Relaxed surfaces of Ga3Al5O12 (R3c)

Miller indices refer to the conventional cell with roughly a = 9.7 Å, c = 13.2 Å. A slab's termination, or an adsorbate's site, needn't be the most stable one. Unless it was free, the lattice is the bulk crystal's, which may come from another functional.

A (0001) slab (30 Al, 18 Ga and 72 O atoms), relaxed in r2SCAN with the first 45 atoms held:
120
Lattice="9.6909 0 0 -4.8455 8.3926 0 0 0 26.5975" pbc="T T F"
Al 0 0 10.862
Al 2.425 1.403 11.353
Al 7.264 1.398 11.353
Al 0 5.595 11.353
Al 4.848 5.591 11.353
O 3.37 0.064 12.245
O 8.235 0.066 12.222
O 0.785 1.228 12.222
O 7.95 2.887 12.245
O 0.954 4.263 12.237
O -1.63 5.435 12.237
O 3.216 5.442 12.245
O 0.676 7.087 12.237
O 5.516 7.099 12.222
O 5.627 1.294 12.263
O 3.152 2.872 12.263
O 5.756 4.226 12.263
Ga 0.003 2.799 12.997
Ga -2.423 6.991 12.997
Ga 2.42 6.996 12.997
Al 4.845 2.798 13.053
Al 0 0 13.544
Al -2.418 4.196 13.544
Al 2.421 4.2 13.544
Al -0.003 8.389 13.544
O -0.676 1.492 14.429
O 4.175 1.504 14.413
O 1.475 2.861 14.437
O 6.301 2.864 14.413
O 4.06 4.025 14.413
O -3.105 5.684 14.437
O 3.892 7.061 14.429
O -3.215 8.232 14.429
O 1.63 8.239 14.437
O -0.782 4.092 14.454
O 1.693 5.669 14.454
O -0.911 7.024 14.454
Ga 2.423 1.395 15.188
Ga 7.271 1.401 15.188
Al 0 5.595 15.245
Ga 4.842 5.596 15.188
Al 0.003 2.794 15.736
Al 4.845 2.798 15.736
Al -2.427 6.993 15.736
Al 2.425 6.998 15.736
Al 0 0 7.732
Al -2.393 4.213 7.696
Al 2.394 4.213 7.696
Al 0 8.359 7.696
O 0.755 1.516 7.8
O 5.589 1.481 7.813
O -1.495 2.788 7.819
O 3.334 2.812 7.813
O 5.614 4.1 7.813
O 3.179 5.704 7.819
O -3.91 6.981 7.8
O -1.684 8.294 7.819
O 3.155 8.288 7.8
O 0.717 4.163 7.873
O -1.599 5.69 7.873
O 0.882 6.933 7.873
Ga 2.418 1.4 8.654
Ga 7.269 1.394 8.654
Al 0 5.595 8.736
Ga 4.849 5.598 8.654
Al 0 2.801 9.003
Al 4.845 2.798 8.984
Al -2.42 6.992 9.003
Al 2.419 6.992 9.003
O 1.663 0.055 10.01
O 6.568 0.069 10.018
O 8.811 1.412 10.01
O 3.915 1.457 10.005
O 1.621 2.67 10.018
O 6.472 2.662 10.005
O -0.695 4.284 10
O 4.149 4.273 10.005
O 1.482 5.649 10
O 6.347 5.654 10.018
O -0.788 6.852 10
O 4.062 6.925 10.01
Ga 4.846 0.009 10.872
Ga 2.43 4.191 10.872
Ga 7.26 4.192 10.872
O 3.126 0.077 16.611
O 8.011 0.058 16.634
O 0.89 1.425 16.634
O 5.774 1.448 16.603
O 3.213 2.668 16.603
O 8.061 2.669 16.611
O 0.692 4.29 16.597
O 5.55 4.276 16.603
O -1.476 5.648 16.597
O 3.349 5.646 16.611
O 0.784 6.847 16.597
O 5.635 6.909 16.634
Al 0 0 17.626
Ga 4.842 0.001 17.613
Ga -2.422 4.193 17.613
Ga 2.425 4.199 17.613
Al 2.42 1.399 17.872
Al 7.269 1.396 17.872
Al 0 5.595 17.888
Al 4.847 5.598 17.872
O 1.506 0.117 18.765
O 6.385 0.117 18.807
O 8.837 1.246 18.765
O 3.991 1.334 18.782
O 1.754 2.804 18.807
O 6.54 2.789 18.782
O -0.882 4.304 18.812
O 4.005 4.269 18.782
O 1.559 5.477 18.812
O 6.397 5.471 18.807
O -0.677 7.004 18.812
O 4.193 7.03 18.765
Ga -0.003 2.779 18.946
Al 4.845 2.798 18.912
Ga -2.437 7.005 18.946
Ga 2.44 7.001 18.946

A (10-11) slab (20 Al, 12 Ga and 48 O atoms), relaxed in r2SCAN with the first 32 atoms held:
80
Lattice="7.1073 0 0 -0.5004 7.0896 0 0 0 26.7586" pbc="T T F"
Ga 1.884 1.552 10.841
Ga 1.633 5.097 10.841
Ga 5.187 5.101 10.837
Al 5.404 1.587 10.87
O 5.332 7.032 11.649
O 3.599 1.28 11.657
O 2.03 3.428 11.666
O -0.234 4.825 11.668
Al 0.199 3.129 12.317
Al 3.75 3.129 12.313
Al -0.057 6.673 12.31
Al 3.496 6.671 12.313
O 5.584 2.493 12.636
O 0.947 1.345 12.664
O 4.253 4.889 12.654
O 1.779 6.035 12.714
O 4.501 0.05 14.047
O 3.33 2.595 14.047
O 0.712 3.645 14.044
O 6.652 6.131 14.048
Ga 1.637 1.79 14.378
Ga 5.191 1.79 14.378
Ga 4.937 5.335 14.374
Al 1.35 5.365 14.407
O 2.03 0.098 15.194
O 6.884 1.512 15.203
O 5.331 3.671 15.205
O 3.021 5.053 15.186
Al 3.5 3.365 15.847
Al 3.252 6.91 15.85
Al -0.054 3.359 15.854
Al -0.304 6.907 15.85
O 3.89 2.055 6.964
O 1.303 3.129 7.01
O 0.128 5.578 6.982
O 4.567 6.595 6.952
Ga 2.185 1.461 7.348
Ga 5.521 4.996 7.336
Ga 5.557 1.24 7.367
Al 1.737 4.804 7.46
O 0.267 1.041 7.985
O 5.827 3.217 8.001
O 3.509 4.583 8.016
O 2.034 6.724 7.998
Al 0.424 2.87 8.734
Al 4.014 2.914 8.725
Al 3.741 6.416 8.728
Al 0.21 6.461 8.724
O 2.298 2.26 9.148
O 0.957 4.63 9.137
O 5.604 5.814 9.13
O 4.78 1.089 9.184
O -0.042 2.327 10.454
O 4.526 3.336 10.464
O 3.316 5.897 10.464
O 0.709 6.903 10.458
O 1.777 2.737 16.225
O 0.462 5.122 16.194
O 5.086 6.276 16.207
O 4.264 1.58 16.264
O 0.67 0.315 17.522
O 6.533 2.839 17.528
O 3.988 3.838 17.533
O 2.792 6.395 17.524
Ga 1.415 2.032 17.995
Al 4.887 2.056 18
Ga 1.125 5.557 17.988
Ga 4.71 5.591 17.985
O 5.326 0.403 18.806
O 3.123 1.764 18.822
O 1.527 3.892 18.859
O 6.392 5.305 18.865
Al 0.058 0.151 19.275
Al 6.721 3.464 19.272
Al 3.372 3.7 19.29
Al 2.938 7.035 19.27
O 0.362 1.854 19.698
O 5.037 3.05 19.659
O 3.667 5.409 19.693
O 1.248 6.639 19.684

A (11-20) slab (30 Al, 18 Ga and 72 O atoms), relaxed in r2SCAN with the first 44 atoms held:
120
Lattice="7.1073 0 0 1.0009 10.3508 0 0 0 27.9747" pbc="T T F"
O 5.66 2.585 11.294
O 6.148 7.741 11.314
O 6.408 10.34 11.815
O 5.894 5.208 11.858
O 3.008 1.849 11.984
O 3.586 7.016 11.987
O 1.023 3.404 12.099
O 1.524 8.599 12.093
Al 1.203 1.536 12.769
Ga 4.723 1.491 12.766
Al 2.857 3.647 12.769
Al 6.408 3.65 12.767
Ga 1.67 6.666 12.772
Al 5.257 6.711 12.769
Al 3.355 8.825 12.772
Al 6.911 8.823 12.769
O 4.577 3.424 13.446
O 5.077 8.579 13.44
O 6.639 1.84 13.551
O 7.062 7.025 13.554
O 1.84 0.032 13.68
O 2.354 5.165 13.723
O 2.094 2.566 14.225
O 2.607 7.761 14.245
O 6.841 4.444 14.399
O 7.331 9.618 14.4
O 4.329 0.845 14.51
O 4.828 6.043 14.462
Al 2.607 1.06 15.197
Al 6.16 1.06 15.188
Ga 1.42 4.078 15.195
Ga 4.974 4.078 15.189
Al 3.111 6.233 15.19
Al 6.664 6.233 15.194
Ga 1.916 9.257 15.192
Ga 5.47 9.257 15.192
O 0.775 0.845 15.874
O 1.274 6.043 15.922
O 3.287 4.444 15.985
O 3.777 9.618 15.984
O 6.16 7.761 16.14
O 5.647 2.566 16.159
O 5.394 0.032 16.704
O 5.908 5.165 16.661
O 5.953 5.146 6.948
O 5.399 0.044 7.056
O 3.087 1.878 7.223
O 3.479 7.059 7.193
O 1.036 3.348 7.259
O 1.53 8.515 7.31
Ga 5.117 6.453 7.825
Al 4.676 1.361 7.919
Ga 1.234 1.569 7.91
Al 6.516 3.809 7.911
Al 7 9.005 7.905
Al 2.787 3.527 7.994
Al 1.753 6.818 8.026
Al 3.302 8.708 7.983
O 4.596 3.408 8.491
O 5.096 8.58 8.488
O 6.54 1.873 8.607
O 7.123 7.02 8.636
O 2.337 5.193 8.74
O 2.855 10.334 8.782
O 2.107 2.585 9.488
O 2.606 7.738 9.481
O 6.841 4.456 9.589
O 7.35 9.641 9.592
O 4.32 0.85 9.654
O 4.822 6.001 9.67
Al 6.157 1.074 10.319
Ga 4.976 4.061 10.294
Al 6.645 6.253 10.299
Ga 5.476 9.224 10.287
Al 2.618 1.051 10.365
Ga 1.407 4.096 10.377
Al 3.135 6.22 10.386
Ga 1.913 9.274 10.377
O 1.283 6.018 11.011
O 0.78 0.866 11.058
O 3.28 4.439 11.123
O 3.785 9.615 11.114
O 3.075 1.853 16.843
O 3.5 7.031 16.846
O 1.022 3.433 16.965
O 1.521 8.582 16.969
Ga 1.163 1.509 17.59
Al 4.762 1.538 17.626
Al 2.874 3.643 17.601
Al 1.692 6.728 17.577
Al 3.383 8.809 17.594
Al 6.395 3.672 17.667
Ga 5.225 6.65 17.655
Al 6.885 8.843 17.659
O 4.583 3.406 18.274
O 5.083 8.584 18.29
O 6.58 1.86 18.361
O 2.341 5.201 18.43
O 7.161 7.017 18.359
O 2.863 10.323 18.461
O 2.109 2.572 19.184
O 2.594 7.729 19.168
O 4.344 0.94 19.323
O 6.781 4.427 19.389
O 4.847 6.082 19.428
O 7.274 9.606 19.394
Al 2.611 0.9 19.905
Al 3.074 6.068 19.919
Al 6.244 1.131 20.008
Ga 1.486 4.13 20.049
Al 6.78 6.316 20.013
Ga 1.992 9.311 20.04
Ga 4.911 3.729 20.153
Ga 5.429 8.899 20.163
O 0.82 0.732 20.655
O 1.322 5.895 20.686
O 3.344 4.458 20.769
O 3.874 9.654 20.775
O 5.744 2.44 21.048
O 6.287 7.628 21.051

A (01-12) slab (20 Al, 12 Ga and 48 O atoms), relaxed in r2SCAN with the first 36 atoms held:
80
Lattice="7.1073 0 0 0 9.6909 0 0 0 24.2711" pbc="T T F"
O 1.778 1.74 10.405
O 5.331 3.105 10.405
O 1.779 6.538 10.427
O 5.332 7.998 10.427
Al 3.5 2.427 10.62
Al 7.053 2.418 10.62
Al 3.496 7.266 10.617
Al 7.05 7.27 10.617
Al 4.903 0 11.096
Al 1.35 4.845 11.096
Ga 4.937 4.848 11.051
Ga 1.383 9.688 11.051
O 6.574 0.782 11.4
O 3.021 4.063 11.4
O 6.652 5.63 11.409
O 3.098 8.906 11.409
O 4.013 1.456 12.126
O 0.459 3.39 12.126
O 4 6.321 12.145
O 0.446 8.216 12.145
O 1.529 0.676 12.984
O 5.083 4.169 12.984
O 1.53 5.516 12.964
O 5.083 9.02 12.964
Al 3.249 0 13.207
Al 3.252 4.848 13.21
Al 6.803 4.845 13.207
Al 6.806 9.688 13.21
Ga 1.133 2.42 13.638
Ga 4.686 2.425 13.638
Ga 1.137 7.268 13.641
Ga 4.69 7.268 13.641
O 6.373 1.63 14.004
O 2.82 3.216 14.004
O 6.384 6.476 14.002
O 2.83 8.061 14.002
O 4.33 1.315 7.021
O 0.776 3.53 7.021
O 2.41 5.734 7.544
O 5.963 8.803 7.544
O 1.784 0.604 7.736
O 5.338 4.242 7.736
Al 3.518 0.219 8.075
Al 7.072 4.627 8.075
Al 0.144 0.054 8.202
Ga 5.124 2.383 8.209
Ga 1.571 2.462 8.209
Al 3.698 4.792 8.202
Ga 1.719 7.06 8.524
Ga 5.273 7.477 8.524
O 6.931 6.401 8.587
O 3.377 8.136 8.587
O 6.787 1.653 8.813
O 3.233 3.192 8.813
O 4.298 5.911 9.507
O 0.744 8.625 9.507
O 4.215 0.863 9.632
O 0.662 3.983 9.632
O 3.738 1.043 14.749
O 0.184 3.803 14.749
O 3.835 5.722 14.684
O 0.281 8.814 14.684
O 1.364 6.602 15.567
O 4.918 7.935 15.567
Al 6.459 2.288 15.731
Al 2.905 2.557 15.731
O 1.219 1.611 15.789
O 4.772 3.234 15.789
Al 3.072 7.254 16.008
Al 6.626 7.283 16.008
Ga 0.951 4.91 16.204
Ga 4.504 9.627 16.204
Al 4.546 5.039 16.286
Al 0.992 9.498 16.286
O 6.306 5.524 16.579
O 2.752 9.012 16.579
O 5.871 0.977 16.702
O 2.317 3.869 16.702
O 3.663 6.176 17.218
O 0.109 8.36 17.218
